Relaxed structures from a DFT study of a vacancy of N in free-standing monolayer ZrNCl (β)

They can include metastable forms and reference structures, such as a clean host or a free molecule. Learned potentials proposed many of the starting structures, and made any amorphous part.

A slab (Cl54N53Zr54, charge +2, net moment 1 μB), relaxed in r2SCAN+rVV10:
161
Lattice="16.2167 9.3627 0 -16.2167 9.3627 0 0 0 22" pbc="T T F"
Cl -3.57 2.078 7.924
Cl -0.023 2.094 7.858
Cl 3.626 2.094 7.858
Cl -9.023 5.219 7.908
Cl -5.399 5.198 7.906
Cl -1.782 5.175 7.924
Cl 5.385 5.174 7.924
Cl 9.003 5.198 7.906
Cl -7.229 8.327 7.908
Cl -3.602 8.315 7.904
Cl 0.007 8.302 7.908
Cl 3.596 8.302 7.908
Cl 7.205 8.315 7.904
Cl 10.833 8.327 7.908
Cl -9.043 11.44 7.924
Cl -5.414 11.446 7.904
Cl -1.796 11.45 7.904
Cl 5.4 11.45 7.904
Cl 9.017 11.446 7.904
Cl 1.802 11.451 7.906
Cl -3.59 14.581 7.908
Cl 0.013 14.596 7.923
Cl 3.59 14.596 7.923
Cl 1.802 17.66 7.857
Cl 1.801 5.109 7.954
Cl -10.891 8.369 7.954
Cl 14.495 8.369 7.954
Zr 1.801 1.041 9.468
Zr -1.798 1.046 9.727
Zr -7.207 4.161 9.692
Zr -3.608 4.164 9.699
Zr -0.002 4.155 9.728
Zr 3.606 4.155 9.727
Zr 7.211 4.164 9.698
Zr -9.006 7.281 9.703
Zr -5.405 7.283 9.692
Zr -1.803 7.283 9.694
Zr 1.802 7.286 9.703
Zr 5.407 7.283 9.694
Zr 9.009 7.283 9.692
Zr 12.61 7.281 9.702
Zr -10.816 10.409 9.728
Zr -7.206 10.404 9.694
Zr -3.604 10.404 9.689
Zr 0 10.404 9.692
Zr 3.604 10.404 9.692
Zr 7.207 10.404 9.689
Zr 10.81 10.405 9.694
Zr -5.406 13.524 9.692
Zr -1.802 13.523 9.694
Zr 1.802 13.52 9.698
Zr 5.405 13.523 9.694
Zr 0.007 16.647 9.727
Zr 3.597 16.647 9.727
N -5.398 3.122 10.158
N -1.784 3.111 10.184
N 5.387 3.111 10.184
N -7.208 6.243 10.156
N -3.601 6.236 10.158
N 0.002 6.227 10.163
N 3.602 6.227 10.163
N 7.205 6.236 10.158
N 10.812 6.243 10.155
N -10.823 6.251 10.163
N -9.023 9.369 10.163
N -5.408 9.363 10.152
N -1.8 9.362 10.152
N 1.802 9.362 10.155
N 5.404 9.362 10.152
N 9.011 9.362 10.152
N 12.627 9.369 10.163
N -7.215 12.485 10.158
N -3.603 12.487 10.152
N 0.004 12.49 10.158
N 3.599 12.49 10.158
N 7.207 12.487 10.152
N -1.79 15.614 10.163
N 1.802 15.626 10.183
N 0.13 0.076 10.261
N 1.802 2.971 10.261
N -12.743 9.438 10.261
N -7.203 4.158 11.861
N -3.592 4.155 11.868
N 0.011 4.183 11.886
N 3.592 4.184 11.885
N 7.195 4.155 11.868
N -12.589 7.282 11.885
N -9.002 7.279 11.868
N -5.4 7.28 11.861
N -1.803 7.287 11.864
N 1.802 7.291 11.868
N 5.406 7.287 11.864
N 9.004 7.28 11.861
N 12.606 7.279 11.868
N -10.799 10.383 11.885
N -7.204 10.402 11.864
N -3.604 10.404 11.858
N -0.001 10.41 11.861
N 3.604 10.409 11.861
N 7.207 10.404 11.858
N 10.807 10.402 11.864
N 14.402 10.383 11.885
N -5.41 13.521 11.861
N -1.805 13.522 11.864
N 1.802 13.538 11.868
N 5.409 13.522 11.864
N -0.025 16.645 11.885
Zr -1.818 3.131 12.336
Zr 5.422 3.131 12.337
Zr -7.196 6.236 12.324
Zr -3.605 6.247 12.326
Zr 7.208 6.247 12.326
Zr 10.799 6.236 12.324
Zr -0.008 6.279 12.334
Zr 3.612 6.279 12.333
Zr -8.974 9.352 12.334
Zr -5.397 9.361 12.322
Zr -1.804 9.372 12.322
Zr 1.802 9.377 12.324
Zr 5.408 9.372 12.322
Zr 9.001 9.361 12.322
Zr 12.577 9.352 12.333
Zr -7.203 12.483 12.326
Zr -3.61 12.478 12.322
Zr -0.004 12.481 12.325
Zr 3.607 12.481 12.325
Zr 7.214 12.478 12.322
Zr 10.807 12.483 12.326
Zr -1.83 15.58 12.333
Zr 1.802 15.586 12.336
Zr 5.433 15.58 12.333
Zr 1.802 3.241 12.359
Zr -12.51 9.304 12.359
Zr 16.114 9.304 12.359
Cl 0.119 2.013 14.034
Cl 3.485 2.012 14.035
Cl -14.415 8.461 14.034
Cl -3.582 2.076 14.122
Cl -9.002 5.196 14.118
Cl -5.396 5.197 14.113
Cl -1.787 5.187 14.122
Cl 1.802 5.226 14.143
Cl 5.39 5.187 14.122
Cl 9 5.197 14.113
Cl -10.791 8.311 14.143
Cl -7.199 8.319 14.119
Cl -3.6 8.322 14.113
Cl -0.001 8.333 14.118
Cl 3.605 8.333 14.118
Cl 7.203 8.321 14.113
Cl 10.802 8.319 14.118
Cl 14.395 8.312 14.143
Cl -9.031 11.438 14.122
Cl -5.409 11.441 14.113
Cl -1.802 11.449 14.113
Cl 5.406 11.448 14.113
Cl 9.013 11.441 14.113
Cl 1.802 11.455 14.113
Cl -3.611 14.559 14.118
Cl 0.006 14.586 14.122
Cl 3.598 14.586 14.122

A slab (Cl54N53Zr54, net moment 1 μB), relaxed in r2SCAN+rVV10:
161
Lattice="16.2167 9.3627 0 -16.2167 9.3627 0 0 0 22" pbc="T T F"
Cl -3.589 2.079 7.905
Cl -0.017 2.089 7.863
Cl 1.801 5.149 7.921
Cl -9.017 5.211 7.898
Cl -5.403 5.201 7.9
Cl -1.793 5.19 7.907
Cl 5.397 5.19 7.907
Cl 9.007 5.201 7.9
Cl -10.852 8.348 7.921
Cl -7.219 8.326 7.901
Cl -3.603 8.32 7.898
Cl 0.003 8.313 7.901
Cl 3.601 8.313 7.901
Cl 7.208 8.32 7.898
Cl 10.823 8.325 7.901
Cl 14.455 8.347 7.921
Cl -9.024 11.442 7.905
Cl -5.409 11.445 7.9
Cl -1.799 11.447 7.9
Cl 1.802 11.447 7.897
Cl 5.404 11.447 7.9
Cl 9.013 11.446 7.9
Cl -12.595 11.45 7.862
Cl -3.596 14.574 7.898
Cl 0.006 14.578 7.905
Cl 3.599 14.578 7.906
Cl 1.802 17.665 7.859
Zr -14.415 10.397 9.564
Zr -1.798 1.046 9.718
Zr -7.209 4.163 9.705
Zr -3.605 4.161 9.705
Zr 0.005 4.155 9.72
Zr 3.6 4.155 9.72
Zr 7.209 4.161 9.705
Zr -12.621 7.288 9.716
Zr -9.009 7.28 9.709
Zr -5.403 7.284 9.705
Zr -1.803 7.283 9.706
Zr 1.802 7.281 9.71
Zr 5.408 7.283 9.706
Zr 9.007 7.284 9.705
Zr -10.815 10.408 9.718
Zr -7.211 10.406 9.706
Zr -3.604 10.402 9.704
Zr 0.002 10.404 9.705
Zr 3.602 10.405 9.705
Zr 7.208 10.402 9.704
Zr 10.815 10.405 9.706
Zr -5.403 13.526 9.705
Zr -1.803 13.527 9.705
Zr 1.802 13.519 9.704
Zr 5.407 13.527 9.705
Zr -3.604 16.643 9.708
Zr 0.009 16.65 9.716
N 0.07 0.049 10.203
N 1.803 3.017 10.211
N -5.406 3.125 10.156
N -1.786 3.121 10.164
N 5.389 3.12 10.164
N -7.203 6.246 10.155
N -3.601 6.234 10.156
N -0.003 6.234 10.158
N 3.607 6.235 10.158
N 7.207 6.234 10.156
N 10.807 6.245 10.155
N -10.825 6.253 10.156
N -12.684 9.415 10.203
N -9.018 9.361 10.158
N -5.412 9.366 10.155
N -1.797 9.365 10.155
N 1.803 9.357 10.156
N 5.401 9.364 10.155
N 9.016 9.366 10.155
N 12.624 9.361 10.157
N -7.207 12.489 10.156
N -3.602 12.481 10.154
N -0.003 12.488 10.155
N 3.607 12.489 10.155
N 7.207 12.481 10.154
N -1.789 15.616 10.156
N 1.803 15.608 10.162
N -7.2 4.157 11.871
N -3.593 4.162 11.872
N 0.009 4.167 11.877
N 3.595 4.166 11.878
N 7.198 4.162 11.872
N -12.599 7.286 11.874
N -9.006 7.286 11.873
N -5.406 7.279 11.871
N -1.796 7.28 11.873
N 1.803 7.291 11.874
N 5.399 7.281 11.873
N 9.01 7.278 11.871
N 12.611 7.286 11.872
N -10.816 10.39 11.876
N -7.204 10.4 11.873
N -3.603 10.409 11.871
N -0.004 10.405 11.871
N 3.608 10.405 11.871
N 7.208 10.409 11.871
N 10.808 10.401 11.872
N 14.419 10.389 11.875
N -5.413 13.521 11.871
N -1.798 13.524 11.872
N 1.803 13.539 11.871
N 5.402 13.525 11.872
N -0.013 16.65 11.873
Zr -5.402 3.119 12.321
Zr -1.807 3.121 12.32
Zr 1.801 3.164 12.322
Zr -10.798 6.236 12.325
Zr -7.204 6.238 12.322
Zr -3.602 6.246 12.322
Zr 7.206 6.246 12.322
Zr 10.808 6.239 12.322
Zr 0.002 6.255 12.326
Zr 3.602 6.255 12.326
Zr -12.583 9.34 12.315
Zr -8.999 9.36 12.325
Zr -5.401 9.362 12.321
Zr -1.804 9.365 12.321
Zr 1.802 9.373 12.322
Zr 5.409 9.366 12.321
Zr 9.005 9.361 12.321
Zr 12.603 9.36 12.324
Zr -10.806 12.485 12.321
Zr -7.21 12.482 12.321
Zr -3.606 12.486 12.321
Zr 0.002 12.485 12.321
Zr 3.603 12.485 12.321
Zr 7.21 12.486 12.321
Zr -1.814 15.598 12.324
Zr 1.802 15.605 12.318
Zr -0.029 18.704 12.314
Cl 0.1 2.024 14.056
Cl -3.58 2.078 14.131
Cl -9.006 5.202 14.131
Cl -5.398 5.198 14.127
Cl -1.789 5.184 14.129
Cl 1.802 5.204 14.141
Cl 5.393 5.184 14.131
Cl 9.003 5.198 14.127
Cl -10.809 8.323 14.136
Cl -7.205 8.321 14.129
Cl -3.601 8.321 14.13
Cl -0.001 8.328 14.13
Cl 3.604 8.328 14.13
Cl 7.206 8.322 14.13
Cl 10.81 8.322 14.129
Cl 14.414 8.321 14.134
Cl -14.414 8.435 14.063
Cl -12.714 11.382 14.056
Cl -9.032 11.44 14.132
Cl -5.409 11.443 14.127
Cl -1.801 11.449 14.127
Cl 5.406 11.449 14.127
Cl 9.014 11.443 14.127
Cl 1.802 11.453 14.129
Cl -3.605 14.565 14.131
Cl 0.006 14.585 14.128
Cl 3.597 14.584 14.128

A slab (Cl54N53Zr54, charge +1), relaxed in r2SCAN+rVV10:
161
Lattice="16.2167 9.3627 0 -16.2167 9.3627 0 0 0 22" pbc="T T F"
Cl -3.589 2.079 7.911
Cl -0.017 2.09 7.869
Cl 3.62 2.09 7.869
Cl 1.802 5.15 7.927
Cl -9.017 5.211 7.905
Cl -5.404 5.201 7.903
Cl -1.793 5.19 7.911
Cl 5.397 5.189 7.911
Cl 9.007 5.2 7.903
Cl -10.856 8.349 7.927
Cl -7.219 8.325 7.905
Cl -3.604 8.32 7.904
Cl 0.004 8.312 7.905
Cl 3.6 8.312 7.905
Cl 7.207 8.319 7.904
Cl 10.823 8.325 7.905
Cl 14.46 8.349 7.927
Cl -9.025 11.442 7.911
Cl -5.409 11.445 7.904
Cl -1.799 11.446 7.903
Cl 1.802 11.446 7.903
Cl 5.403 11.446 7.903
Cl 9.012 11.445 7.903
Cl -3.596 14.573 7.905
Cl 0.006 14.579 7.911
Cl 3.598 14.579 7.911
Cl 1.802 17.666 7.869
Zr 1.802 1.04 9.563
Zr -1.795 1.045 9.713
Zr -7.208 4.161 9.698
Zr -3.607 4.163 9.699
Zr 0 4.154 9.713
Zr 3.604 4.154 9.713
Zr 7.21 4.163 9.699
Zr -12.619 7.286 9.713
Zr -9.009 7.283 9.703
Zr -5.406 7.283 9.699
Zr -1.801 7.281 9.699
Zr 1.802 7.282 9.703
Zr 5.405 7.281 9.699
Zr 9.01 7.283 9.698
Zr 12.613 7.282 9.702
Zr -10.818 10.407 9.713
Zr -7.209 10.404 9.699
Zr -3.604 10.403 9.698
Zr 0 10.403 9.698
Zr 3.604 10.403 9.698
Zr 7.208 10.403 9.698
Zr 10.813 10.404 9.699
Zr -5.405 13.524 9.698
Zr -1.801 13.525 9.699
Zr 1.802 13.521 9.698
Zr 5.405 13.525 9.699
Zr 0.006 16.649 9.713
N 0.081 0.047 10.212
N 1.802 3.028 10.213
N -5.402 3.122 10.157
N -1.793 3.116 10.166
N 5.397 3.116 10.167
N -10.82 6.25 10.159
N -7.209 6.243 10.157
N -3.603 6.239 10.158
N 0.002 6.231 10.159
N 3.602 6.231 10.159
N 7.206 6.239 10.158
N 10.812 6.243 10.157
N -12.694 9.41 10.212
N -9.021 9.367 10.159
N -5.408 9.363 10.156
N -1.801 9.361 10.156
N 1.802 9.361 10.157
N 5.405 9.361 10.156
N 9.012 9.363 10.156
N 12.624 9.367 10.159
N -7.211 12.485 10.158
N -3.602 12.486 10.156
N 0.003 12.487 10.157
N 3.601 12.486 10.157
N 7.206 12.486 10.156
N -1.793 15.612 10.158
N 1.802 15.615 10.166
N -7.204 4.159 11.866
N -3.596 4.157 11.867
N 0.008 4.168 11.871
N 3.596 4.168 11.871
N 7.199 4.157 11.867
N -12.604 7.287 11.871
N -9.006 7.28 11.868
N -5.402 7.281 11.866
N -1.799 7.282 11.868
N 1.802 7.286 11.868
N 5.403 7.282 11.868
N 9.006 7.281 11.866
N 12.61 7.28 11.868
N -10.81 10.393 11.871
N -7.209 10.402 11.868
N -3.604 10.403 11.866
N 0 10.407 11.866
N 3.604 10.407 11.866
N 7.208 10.403 11.865
N 10.813 10.402 11.867
N 14.414 10.393 11.871
N -5.409 13.522 11.866
N -1.802 13.527 11.867
N 1.802 13.534 11.867
N 5.406 13.527 11.867
N -0.009 16.649 11.871
Zr -5.406 3.12 12.324
Zr -1.807 3.124 12.324
Zr 5.41 3.124 12.324
Zr 1.802 3.167 12.321
Zr -10.8 6.235 12.328
Zr -7.202 6.239 12.325
Zr -3.602 6.243 12.325
Zr 7.206 6.243 12.325
Zr 10.805 6.239 12.324
Zr 0 6.255 12.329
Zr 3.604 6.255 12.329
Zr -12.573 9.34 12.321
Zr 16.177 9.34 12.321
Zr -8.998 9.357 12.329
Zr -5.403 9.362 12.324
Zr -1.802 9.366 12.324
Zr 1.802 9.37 12.324
Zr 5.406 9.366 12.324
Zr 9.007 9.362 12.324
Zr 12.602 9.356 12.328
Zr -7.207 12.482 12.325
Zr -3.606 12.482 12.324
Zr -0.001 12.485 12.324
Zr 3.605 12.485 12.324
Zr 7.21 12.482 12.324
Zr -1.813 15.598 12.328
Zr 1.802 15.6 12.324
Cl 0.1 2.023 14.047
Cl 3.503 2.023 14.048
Cl -14.415 8.439 14.047
Cl -3.583 2.077 14.122
Cl -9.006 5.2 14.122
Cl -5.398 5.198 14.12
Cl -1.789 5.186 14.123
Cl 1.802 5.206 14.131
Cl 5.392 5.186 14.123
Cl 9.002 5.198 14.12
Cl -10.808 8.321 14.13
Cl -7.204 8.32 14.122
Cl -3.601 8.32 14.12
Cl 0 8.327 14.122
Cl 3.604 8.327 14.122
Cl 7.205 8.321 14.12
Cl 10.808 8.321 14.122
Cl 14.411 8.32 14.13
Cl -9.03 11.439 14.123
Cl -5.409 11.442 14.12
Cl -1.801 11.448 14.12
Cl 5.405 11.448 14.12
Cl 9.013 11.442 14.12
Cl 1.802 11.452 14.119
Cl -3.607 14.563 14.122
Cl 0.007 14.585 14.122
Cl 3.597 14.584 14.122

A slab (Cl54N53Zr54, net moment 1 μB), relaxed in HSE06:
161
Lattice="16.2183 9.3637 0 -16.2183 9.3637 0 0 0 22" pbc="T T F"
Cl -3.587 2.081 7.916
Cl -0.007 2.089 7.88
Cl 3.612 2.089 7.882
Cl 1.803 5.146 7.934
Cl -9.018 5.211 7.91
Cl -5.403 5.201 7.911
Cl -1.791 5.189 7.919
Cl 5.394 5.188 7.92
Cl 9.006 5.2 7.912
Cl -7.22 8.326 7.912
Cl -3.603 8.319 7.908
Cl 0.005 8.309 7.912
Cl 3.6 8.309 7.913
Cl 7.206 8.318 7.909
Cl 10.823 8.325 7.912
Cl -10.859 8.351 7.934
Cl 14.463 8.351 7.934
Cl -9.028 11.444 7.917
Cl -5.411 11.446 7.911
Cl -1.799 11.446 7.911
Cl 1.802 11.445 7.908
Cl 5.403 11.445 7.911
Cl 9.014 11.445 7.911
Cl -3.597 14.575 7.91
Cl 0.007 14.581 7.918
Cl 3.598 14.579 7.918
Cl 1.803 17.675 7.877
Zr -14.417 10.398 9.583
Zr -1.8 1.046 9.728
Zr -7.21 4.163 9.714
Zr -3.606 4.16 9.714
Zr 0.004 4.155 9.729
Zr 3.6 4.156 9.729
Zr 7.209 4.16 9.715
Zr -12.623 7.288 9.726
Zr -9.01 7.28 9.718
Zr -5.403 7.284 9.714
Zr -1.803 7.283 9.715
Zr 1.802 7.28 9.719
Zr 5.407 7.282 9.715
Zr 9.007 7.284 9.714
Zr -10.814 10.409 9.728
Zr -7.212 10.406 9.715
Zr -3.604 10.401 9.713
Zr 0.002 10.404 9.714
Zr 3.602 10.405 9.714
Zr 7.208 10.401 9.713
Zr 10.816 10.405 9.715
Zr -5.404 13.526 9.714
Zr -1.803 13.528 9.714
Zr 1.802 13.519 9.714
Zr 5.407 13.528 9.714
Zr -3.605 16.643 9.718
Zr 0.008 16.651 9.727
N 0.066 0.048 10.206
N 1.803 3.02 10.214
N -5.407 3.124 10.157
N -1.786 3.121 10.166
N 5.388 3.12 10.167
N -7.204 6.246 10.156
N -3.601 6.234 10.157
N -0.004 6.234 10.16
N 3.607 6.235 10.16
N 7.207 6.233 10.158
N 10.807 6.245 10.156
N -10.826 6.252 10.158
N -12.682 9.414 10.208
N -9.018 9.36 10.158
N -5.413 9.366 10.156
N -1.797 9.365 10.156
N 1.803 9.356 10.157
N 5.4 9.364 10.156
N 9.016 9.367 10.156
N 12.624 9.36 10.158
N -7.208 12.489 10.158
N -3.602 12.481 10.155
N -0.003 12.489 10.156
N 3.607 12.49 10.157
N 7.207 12.481 10.155
N -1.79 15.617 10.157
N 1.803 15.609 10.165
N -7.201 4.156 11.864
N -3.594 4.162 11.865
N 0.007 4.167 11.871
N 3.596 4.166 11.872
N 7.199 4.162 11.866
N -12.599 7.285 11.868
N -9.006 7.286 11.866
N -5.407 7.279 11.864
N -1.796 7.28 11.866
N 1.803 7.291 11.867
N 5.399 7.28 11.866
N 9.01 7.278 11.864
N 12.612 7.286 11.866
N -10.814 10.39 11.87
N -7.204 10.4 11.866
N -3.603 10.409 11.863
N -0.005 10.405 11.864
N 3.608 10.404 11.864
N 7.208 10.409 11.863
N 10.807 10.401 11.865
N 14.418 10.389 11.869
N -5.414 13.521 11.864
N -1.798 13.524 11.865
N 1.803 13.541 11.864
N 5.401 13.525 11.865
N -0.015 16.651 11.867
Zr -5.403 3.119 12.306
Zr -1.807 3.122 12.305
Zr 1.801 3.17 12.309
Zr -10.799 6.235 12.31
Zr -7.204 6.238 12.306
Zr -3.603 6.245 12.306
Zr 7.206 6.246 12.307
Zr 0.002 6.255 12.312
Zr 3.603 6.255 12.311
Zr -12.579 9.338 12.303
Zr -8.999 9.36 12.31
Zr -5.401 9.361 12.306
Zr -1.804 9.365 12.306
Zr 1.802 9.373 12.307
Zr 5.409 9.366 12.306
Zr 9.005 9.361 12.306
Zr 12.602 9.36 12.31
Zr -10.807 12.485 12.306
Zr -7.211 12.482 12.306
Zr -3.607 12.486 12.305
Zr 0.001 12.485 12.305
Zr 3.603 12.484 12.306
Zr 7.21 12.486 12.306
Zr -5.409 15.602 12.306
Zr -1.815 15.598 12.309
Zr 1.802 15.606 12.304
Zr -0.035 18.703 12.302
Cl 0.109 2.018 14.036
Cl 3.494 2.019 14.033
Cl -14.416 8.445 14.041
Cl -3.581 2.077 14.114
Cl -9.008 5.201 14.114
Cl -5.398 5.197 14.109
Cl -1.786 5.183 14.112
Cl 1.801 5.206 14.123
Cl 5.389 5.183 14.113
Cl 9.001 5.197 14.109
Cl -10.811 8.322 14.119
Cl -7.206 8.321 14.112
Cl -3.6 8.321 14.113
Cl 0.001 8.325 14.113
Cl 3.603 8.325 14.112
Cl 7.204 8.319 14.113
Cl 10.81 8.321 14.112
Cl 14.415 8.323 14.119
Cl -9.035 11.441 14.115
Cl -5.41 11.443 14.11
Cl -1.8 11.449 14.109
Cl 5.404 11.448 14.11
Cl 9.014 11.443 14.11
Cl 1.802 11.453 14.112
Cl -3.606 14.565 14.114
Cl 0.01 14.589 14.111
Cl 3.595 14.59 14.111

A slab (Cl54N53Zr54, charge -1), relaxed in r2SCAN+rVV10:
161
Lattice="16.2167 9.3627 0 -16.2167 9.3627 0 0 0 22" pbc="T T F"
Cl -3.588 2.082 7.898
Cl -0.013 2.092 7.86
Cl 3.617 2.092 7.859
Cl 1.802 5.149 7.915
Cl -9.016 5.211 7.89
Cl -5.401 5.202 7.895
Cl -1.79 5.191 7.903
Cl 5.395 5.192 7.902
Cl 9.006 5.202 7.895
Cl -10.851 8.349 7.915
Cl -7.217 8.326 7.895
Cl -3.602 8.32 7.89
Cl 0.005 8.311 7.896
Cl 3.6 8.311 7.896
Cl 7.207 8.321 7.89
Cl 10.822 8.327 7.896
Cl 14.456 8.349 7.916
Cl -9.024 11.445 7.897
Cl -5.409 11.446 7.895
Cl -1.799 11.447 7.894
Cl 1.802 11.445 7.889
Cl 5.404 11.447 7.895
Cl 9.014 11.446 7.895
Cl -3.596 14.575 7.89
Cl 0.005 14.578 7.9
Cl 3.599 14.578 7.899
Cl 1.802 17.667 7.851
Zr -14.414 10.391 9.569
Zr -1.803 1.048 9.725
Zr -7.212 4.165 9.711
Zr -3.603 4.158 9.712
Zr 0.01 4.157 9.727
Zr 3.594 4.156 9.726
Zr -12.624 7.29 9.72
Zr -9.008 7.277 9.714
Zr -5.4 7.287 9.711
Zr -1.805 7.285 9.712
Zr 1.803 7.278 9.716
Zr 5.409 7.285 9.712
Zr 9.004 7.286 9.711
Zr -10.81 10.412 9.724
Zr -7.213 10.408 9.712
Zr -3.603 10.4 9.71
Zr 0.005 10.407 9.711
Zr 3.6 10.406 9.711
Zr 7.208 10.4 9.71
Zr 10.817 10.408 9.713
Zr -9.008 13.521 9.712
Zr -5.401 13.529 9.711
Zr -1.805 13.53 9.711
Zr 1.802 13.516 9.71
Zr 5.409 13.531 9.711
Zr -3.604 16.64 9.715
Zr 0.011 16.654 9.721
N 0.06 0.056 10.195
N 1.801 3.008 10.209
N -5.41 3.131 10.155
N -1.778 3.125 10.162
N 5.383 3.128 10.161
N -7.196 6.248 10.154
N -3.601 6.23 10.156
N -0.007 6.239 10.158
N 3.612 6.237 10.158
N 7.205 6.23 10.155
N 10.802 6.25 10.154
N -10.828 6.258 10.153
N -12.67 9.416 10.194
N -9.017 9.354 10.154
N -5.415 9.37 10.154
N -1.792 9.367 10.154
N 1.801 9.351 10.155
N 5.397 9.369 10.154
N 9.021 9.369 10.154
N 12.62 9.354 10.155
N -7.202 12.492 10.154
N -3.603 12.477 10.153
N -0.008 12.492 10.153
N 3.613 12.491 10.153
N 7.206 12.477 10.153
N -1.783 15.619 10.154
N 1.801 15.601 10.157
N -7.194 4.157 11.877
N -3.593 4.168 11.878
N 0.009 4.163 11.884
N 3.596 4.164 11.883
N 7.196 4.168 11.877
N -12.594 7.288 11.876
N -9.007 7.292 11.878
N -5.409 7.276 11.877
N -1.79 7.28 11.879
N 1.802 7.296 11.879
N 5.395 7.278 11.879
N 9.015 7.278 11.877
N 12.61 7.291 11.878
N -10.818 10.386 11.879
N -7.198 10.4 11.878
N -3.603 10.415 11.876
N -0.008 10.402 11.877
N 3.613 10.403 11.877
N 7.206 10.415 11.876
N 10.803 10.398 11.878
N 14.423 10.387 11.88
N -5.417 13.518 11.877
N -1.792 13.523 11.877
N 1.801 13.545 11.875
N 5.397 13.522 11.877
N -0.018 16.649 11.877
Zr -5.399 3.118 12.319
Zr -1.807 3.119 12.317
Zr 1.803 3.161 12.319
Zr -10.797 6.237 12.321
Zr -7.207 6.239 12.319
Zr -3.601 6.249 12.32
Zr 7.206 6.249 12.32
Zr 0.004 6.253 12.325
Zr 3.6 6.254 12.324
Zr -12.594 9.343 12.305
Zr -9 9.364 12.321
Zr -5.398 9.361 12.319
Zr -1.806 9.366 12.32
Zr 1.803 9.376 12.32
Zr 5.41 9.365 12.319
Zr 9.002 9.362 12.319
Zr 12.604 9.364 12.322
Zr -10.805 12.481 12.316
Zr -7.213 12.482 12.318
Zr -3.605 12.491 12.319
Zr 0.005 12.485 12.318
Zr 3.6 12.485 12.318
Zr 7.21 12.491 12.319
Zr -5.406 15.601 12.319
Zr -1.816 15.6 12.321
Zr 1.803 15.612 12.313
Zr -0.019 18.705 12.307
Cl 0.104 2.021 14.06
Cl 3.501 2.022 14.06
Cl -3.577 2.078 14.142
Cl -9.007 5.203 14.143
Cl -5.397 5.199 14.136
Cl -1.784 5.183 14.138
Cl 1.803 5.202 14.149
Cl 5.388 5.183 14.137
Cl 9.001 5.199 14.136
Cl -10.814 8.325 14.14
Cl -7.206 8.323 14.138
Cl -3.599 8.321 14.142
Cl 0.002 8.327 14.139
Cl 3.603 8.326 14.14
Cl 7.204 8.321 14.142
Cl 10.81 8.323 14.138
Cl 14.419 8.324 14.141
Cl -14.414 8.435 14.073
Cl -9.035 11.441 14.142
Cl -5.409 11.444 14.136
Cl 9.014 11.444 14.137
Cl -1.8 11.45 14.136
Cl 1.802 11.454 14.141
Cl 5.404 11.45 14.136
Cl -3.605 14.566 14.143
Cl 0.009 14.59 14.135
Cl 3.595 14.59 14.135
